Relaxed crystal structures

KInW2O8 (P-3m1), relaxed in r2SCAN:
{"group": "P-3m1", "cell": {"a": 5.853, "c": 7.198}, "sites": [["K", "1a", 0, 0, 0], ["In", "1b", 0, 0, 0.5], ["W", "2d", "1/3", "2/3", 0.2409], ["O", "2d", "1/3", "2/3", 0.9996], ["O", "6i", 0.1659, 0.8341, 0.3187]]}

KInCl4 (I41/a), relaxed in r2SCAN:
{"group": "I4_1/a", "origin": 2, "cell": {"a": 6.899, "c": 15.215}, "sites": [["In", "4a", 0, 0.25, 0.125], ["K", "4b", 0, 0.25, 0.625], ["Cl", "16f", 0.1602, 0.0069, 0.2099]]}

Cs2KInCl6 (C2/m), relaxed in r2SCAN:
{"group": "I2/m", "cell": {"a": 7.854, "b": 7.693, "c": 10.937, "beta": 89.51}, "sites": [["In", "2a", 0, 0, 0], ["K", "2c", 0, 0, 0.5], ["Cs", "4i", 0.5016, 0, 0.2512], ["Cl", "4i", 0.0461, 0, 0.2282], ["Cl", "8j", 0.2259, 0.2316, -0.0248]]}

KInMo2O8 (P-3m1), relaxed in r2SCAN:
{"group": "P-3m1", "cell": {"a": 5.835, "c": 7.219}, "sites": [["K", "1a", 0, 0, 0], ["In", "1b", 0, 0, 0.5], ["Mo", "2d", "1/3", "2/3", 0.241], ["O", "2d", "1/3", "2/3", 0.0029], ["O", "6i", 0.1662, 0.8338, 0.3184]]}

KIn(SeO4)2 (R-3), relaxed in r2SCAN:
{"group": "R-3", "cell": {"a": 5.069, "c": 24.294}, "sites": [["K", "3a", 0, 0, 0], ["In", "3b", 0, 0, 0.5], ["Se", "6c", 0, 0, 0.2425], ["O", "6c", 0, 0, 0.3089], ["O", "18f", 0.0086, 0.3125, 0.2196]]}

KIn(SeO3)2 (P-3), relaxed in r2SCAN:
{"group": "P-3", "cell": {"a": 5.293, "c": 7.16}, "sites": [["K", "1b", 0, 0, 0.5], ["In", "1a", 0, 0, 0], ["Se", "2d", "1/3", "2/3", 0.2761], ["O", "6g", 0.0678, 0.3472, 0.1878]]}

KIn(CO3)2 (R-3), relaxed in r2SCAN:
{"group": "R-3", "cell": {"a": 4.961, "c": 18.571}, "sites": [["K", "3a", 0, 0, 0], ["In", "3b", 0, 0, 0.5], ["C", "6c", 0, 0, 0.2317], ["O", "18f", 0.0323, 0.2736, 0.2333]]}

KInCl4 (Cmcm), relaxed in r2SCAN:
{"group": "Cmcm", "cell": {"a": 7.713, "b": 10.154, "c": 10.231}, "sites": [["K", "4a", 0, 0, 0], ["In", "4c", 0, 0.425, 0.25], ["Cl", "8f", 0, 0.3109, 0.0478], ["Cl", "8g", 0.2607, 0.5523, 0.25]]}

KInCl2F2 (Cmcm), relaxed in r2SCAN:
{"group": "Cmcm", "cell": {"a": 4.254, "b": 15.615, "c": 8.403}, "sites": [["In", "4a", 0, 0, 0], ["F", "4b", 0.5, 0, 0], ["F", "4c", 0, 0.0241, 0.25], ["Cl", "8f", 0, 0.1548, -0.026], ["K", "4c", 0.5, 0.1749, 0.25]]}

KInCl3F (P-6), relaxed in r2SCAN:
{"group": "P-6", "cell": {"a": 7.025, "c": 4.29}, "sites": [["In", "1a", 0, 0, 0], ["F", "1b", 0, 0, 0.5], ["Cl", "3j", 0.3424, 0.0037, 0], ["K", "1f", "2/3", "1/3", 0.5]]}

KInCl3F (Pmmn), relaxed in r2SCAN:
{"group": "Pmmn", "origin": 2, "cell": {"a": 10.07, "b": 4.307, "c": 7.782}, "sites": [["In", "2a", 0.25, 0.25, 0.3722], ["Cl", "2a", 0.25, 0.25, 0.6755], ["Cl", "4f", 0.4342, 0.25, 0.1762], ["F", "2b", 0.25, 0.75, 0.362], ["K", "2b", 0.25, 0.75, 0.9672]]}

KInCl3F (P6322), relaxed in r2SCAN:
{"group": "P6_322", "cell": {"a": 7.115, "c": 8.481}, "sites": [["In", "2a", 0, 0, 0], ["F", "2b", 0, 0, 0.25], ["Cl", "6g", 0.3368, 0, 0], ["K", "2c", "1/3", "2/3", 0.25]]}

KInCl3F (P-6c2), relaxed in r2SCAN:
{"group": "P-6c2", "cell": {"a": 7.05, "c": 8.549}, "sites": [["In", "2b", 0, 0, 0.25], ["F", "2a", 0, 0, 0], ["Cl", "6k", 0.3414, 0.0036, 0.25], ["K", "2e", "2/3", "1/3", 0]]}
